Relaxed structures from a DFT study of F at the coincidence interface of Mo(110) with TiN(001)

They can include metastable forms and reference structures, such as a clean host or a free molecule. Learned potentials proposed many of the starting structures, and made any amorphous part.

A slab (FMo69N40Ti40), relaxed in r2SCAN with the first 32 atoms held:
150
Lattice="8.1857 0 0 1.819 10.29 0 0 0 33.25" pbc="T T F"
N 4.089 0.005 12.863
N 6.086 2.062 12.922
N 3.911 8.238 12.922
N 8.182 0.005 13.041
Ti 6.168 0.064 13.035
Ti 4.034 2.011 12.991
Ti 6.02 4.098 13.034
Ti 3.977 6.202 13.034
Ti 5.963 8.289 12.991
Ti 3.829 10.236 13.035
N 2.019 2.01 13.082
Ti 8.172 2.113 13.133
N 4.009 4.092 13.115
N 8.086 4.113 13.121
Ti 1.993 4.152 13.093
Ti 8.005 6.148 13.093
N 1.911 6.187 13.121
N 5.988 6.208 13.115
Ti 1.825 8.187 13.133
N 7.979 8.29 13.082
Mo 4.084 3.924 15.32
Mo 5.913 6.376 15.32
Mo 2.296 1.404 15.428
Mo 7.701 8.896 15.428
Mo 7.676 1.217 15.636
Mo 5.024 1.285 15.592
Mo 6.889 3.854 15.612
Mo 3.108 6.446 15.612
Mo 4.973 9.015 15.592
Mo 2.321 9.083 15.636
Mo 1.295 3.851 15.683
Mo 8.702 6.449 15.683
N 2.042 0.005 6.499
N 6.135 0.005 6.499
N 4.043 2.067 6.506
N 8.137 2.067 6.51
N 1.952 4.123 6.533
N 6.044 4.124 6.524
N 3.952 6.176 6.524
N 8.045 6.177 6.533
N 1.859 8.233 6.51
N 5.953 8.233 6.506
Ti 4.088 0.005 6.67
Ti 8.181 0.005 6.691
Ti 1.997 2.068 6.703
Ti 6.091 2.069 6.686
Ti 3.998 4.125 6.713
Ti 8.09 4.125 6.715
Ti 1.906 6.175 6.715
Ti 5.998 6.175 6.713
Ti 3.905 8.23 6.686
Ti 7.999 8.232 6.703
Ti 2.038 0.004 8.713
N 4.089 0.005 8.677
Ti 6.139 0.005 8.713
N 8.181 0.005 8.716
N 1.996 2.065 8.735
Ti 4.041 2.066 8.723
N 6.091 2.065 8.701
Ti 8.139 2.064 8.723
Ti 1.952 4.121 8.746
Ti 6.044 4.125 8.739
N 8.091 4.122 8.747
N 1.905 6.178 8.747
Ti 3.953 6.175 8.739
Ti 8.044 6.179 8.746
Ti 1.857 8.236 8.722
N 3.905 8.235 8.701
Ti 5.955 8.234 8.722
N 8 8.235 8.736
N 3.997 4.122 8.751
N 5.999 6.178 8.752
Ti 4.089 0.005 10.83
Ti 6.102 2.06 10.843
Ti 3.895 8.24 10.843
N 2.038 0.005 10.872
N 6.14 0.005 10.872
Ti 8.182 0.005 10.862
Ti 1.989 2.057 10.879
N 4.041 2.064 10.872
N 8.141 2.062 10.905
N 1.95 4.12 10.932
Ti 3.994 4.117 10.908
N 6.046 4.124 10.903
Ti 8.098 4.113 10.886
Ti 1.899 6.186 10.886
N 3.95 6.176 10.903
Ti 6.003 6.183 10.909
N 8.046 6.18 10.932
N 1.856 8.238 10.904
N 5.955 8.236 10.872
Ti 8.008 8.243 10.88
Mo 4.09 0 17.673
Mo 3.178 2.602 17.727
Mo 5.879 2.578 17.71
Mo 4.998 5.148 17.71
Mo 4.116 7.715 17.713
Mo 6.822 7.695 17.734
Mo 1.369 0.043 17.778
Mo 0.457 2.55 17.792
Mo 2.299 5.142 17.769
Mo 7.696 5.155 17.77
Mo 9.54 7.747 17.787
Mo 8.632 10.251 17.776
Mo 2.287 1.271 19.968
Mo 5.002 1.287 19.968
Mo 7.71 1.291 19.976
Mo 1.359 3.852 19.979
Mo 4.093 3.852 19.966
Mo 6.809 3.87 19.97
Mo 3.183 6.427 19.978
Mo 5.895 6.438 19.974
Mo 8.642 6.428 19.982
Mo 2.282 8.999 19.988
Mo 5.002 9.001 19.978
Mo 7.708 9.002 19.98
Mo 1.342 0.014 22.198
Mo 5.893 2.547 22.196
Mo 3.188 2.565 22.2
Mo 8.638 2.574 22.187
Mo 7.723 5.142 22.191
Mo 2.28 5.164 22.201
Mo 5.003 5.155 22.21
Mo 1.367 7.719 22.215
Mo 4.108 7.736 22.224
Mo 6.837 7.705 22.204
Mo 5.89 10.273 22.231
Mo 8.628 10.282 22.215
Mo 7.702 1.288 24.421
Mo 4.075 3.84 24.393
Mo 1.368 3.853 24.412
Mo 6.806 3.863 24.442
Mo 5.867 6.423 24.424
Mo 5.024 8.979 24.371
Mo 7.718 9.011 24.436
Mo 2.257 1.264 24.456
Mo 4.973 1.279 24.477
Mo 3.193 6.417 24.48
Mo 8.608 6.44 24.463
Mo 2.3 8.972 24.451
Mo 9.542 7.694 26.42
Mo 6.935 0.019 26.515
Mo 1.161 0.12 26.549
Mo 3.172 2.642 26.52
Mo 5.898 2.651 26.492
Mo 2.313 5.082 26.527
Mo 7.77 5.152 26.54
Mo 0.464 2.596 26.568
Mo 5.006 5.114 26.589
F 6.368 5.888 27.942

A slab (Mo69N40Ti40), relaxed in r2SCAN with the first 32 atoms held:
149
Lattice="8.1857 0 0 1.819 10.29 0 0 0 33.25" pbc="T T F"
N 4.089 0.005 12.863
N 6.086 2.062 12.922
N 3.911 8.238 12.922
N 8.182 0.005 13.041
Ti 6.168 0.064 13.035
Ti 4.034 2.011 12.991
Ti 6.02 4.098 13.034
Ti 3.977 6.202 13.034
Ti 5.963 8.289 12.991
Ti 3.829 10.236 13.035
N 2.019 2.01 13.082
Ti 8.172 2.113 13.133
N 4.009 4.092 13.115
N 8.086 4.113 13.121
Ti 1.993 4.152 13.093
Ti 8.005 6.148 13.093
N 1.911 6.187 13.121
N 5.988 6.208 13.115
Ti 1.825 8.187 13.133
N 7.979 8.29 13.082
Mo 4.084 3.924 15.32
Mo 5.913 6.376 15.32
Mo 2.296 1.404 15.428
Mo 7.701 8.896 15.428
Mo 7.676 1.217 15.636
Mo 5.024 1.285 15.592
Mo 6.889 3.854 15.612
Mo 3.108 6.446 15.612
Mo 4.973 9.015 15.592
Mo 2.321 9.083 15.636
Mo 1.295 3.851 15.683
Mo 8.702 6.449 15.683
N 2.043 0.006 6.498
N 6.136 0.006 6.498
N 4.044 2.068 6.506
N 8.138 2.068 6.51
N 1.952 4.124 6.532
N 6.045 4.125 6.524
N 3.953 6.177 6.524
N 8.045 6.178 6.532
N 1.86 8.234 6.509
N 5.954 8.235 6.506
Ti 4.09 0.006 6.669
Ti 8.182 0.006 6.69
Ti 1.997 2.068 6.703
Ti 6.091 2.07 6.686
Ti 3.998 4.126 6.712
Ti 8.091 4.126 6.714
Ti 1.907 6.176 6.714
Ti 5.999 6.176 6.712
Ti 3.906 8.232 6.685
Ti 8 8.233 6.703
Ti 2.038 0.005 8.713
N 4.089 0.006 8.677
Ti 6.14 0.006 8.713
N 8.182 0.006 8.716
N 1.997 2.066 8.735
Ti 4.042 2.067 8.722
N 6.092 2.066 8.701
Ti 8.14 2.065 8.722
Ti 1.952 4.122 8.746
Ti 6.044 4.126 8.739
N 8.092 4.123 8.747
N 1.906 6.179 8.746
Ti 3.953 6.176 8.739
Ti 8.045 6.18 8.746
Ti 1.857 8.237 8.722
N 3.906 8.236 8.701
Ti 5.956 8.235 8.722
N 8.001 8.236 8.735
N 3.998 4.123 8.751
N 6 6.179 8.752
Ti 4.089 0.006 10.83
Ti 6.102 2.061 10.843
Ti 3.895 8.241 10.843
N 2.038 0.005 10.871
N 6.14 0.006 10.871
Ti 8.182 0.006 10.862
Ti 1.989 2.058 10.879
N 4.042 2.064 10.872
N 8.141 2.063 10.904
N 1.95 4.121 10.931
Ti 3.994 4.118 10.908
N 6.047 4.125 10.903
Ti 8.098 4.114 10.885
Ti 1.899 6.187 10.885
N 3.951 6.176 10.903
Ti 6.003 6.184 10.909
N 8.047 6.18 10.932
N 1.856 8.238 10.904
N 5.956 8.236 10.872
Ti 8.008 8.244 10.879
Mo 4.088 0 17.674
Mo 3.177 2.6 17.727
Mo 5.878 2.577 17.71
Mo 4.996 5.146 17.711
Mo 4.115 7.714 17.713
Mo 6.82 7.692 17.735
Mo 1.367 0.041 17.776
Mo 0.459 2.549 17.794
Mo 2.299 5.141 17.769
Mo 7.695 5.154 17.769
Mo 9.538 7.744 17.787
Mo 8.631 10.249 17.774
Mo 2.292 1.274 19.973
Mo 5.002 1.284 19.967
Mo 7.71 1.29 19.976
Mo 1.356 3.851 19.977
Mo 4.092 3.853 19.967
Mo 6.807 3.867 19.969
Mo 3.182 6.425 19.978
Mo 5.895 6.436 19.973
Mo 8.643 6.425 19.984
Mo 2.284 9.001 19.987
Mo 5.002 9 19.977
Mo 7.707 9.002 19.978
Mo 1.343 0.008 22.196
Mo 3.179 2.561 22.194
Mo 5.888 2.55 22.202
Mo 8.639 2.569 22.182
Mo 7.724 5.138 22.191
Mo 2.287 5.155 22.21
Mo 5.004 5.151 22.215
Mo 1.365 7.715 22.213
Mo 4.106 7.733 22.224
Mo 6.83 7.702 22.204
Mo 5.889 10.272 22.232
Mo 8.629 10.279 22.21
Mo 7.703 1.28 24.419
Mo 1.374 3.848 24.422
Mo 6.826 3.845 24.429
Mo 4.103 3.855 24.437
Mo 5.883 6.442 24.432
Mo 8.611 6.446 24.439
Mo 5.023 8.986 24.377
Mo 7.717 9.006 24.43
Mo 2.264 1.272 24.456
Mo 4.976 1.274 24.47
Mo 3.18 6.442 24.472
Mo 2.301 8.973 24.453
Mo 9.503 7.697 26.418
Mo 6.92 0.013 26.517
Mo 3.144 2.603 26.541
Mo 5.911 2.624 26.509
Mo 2.282 5.076 26.525
Mo 5 5.056 26.495
Mo 7.76 5.111 26.479
Mo 1.158 0.118 26.556
Mo 0.473 2.557 26.591
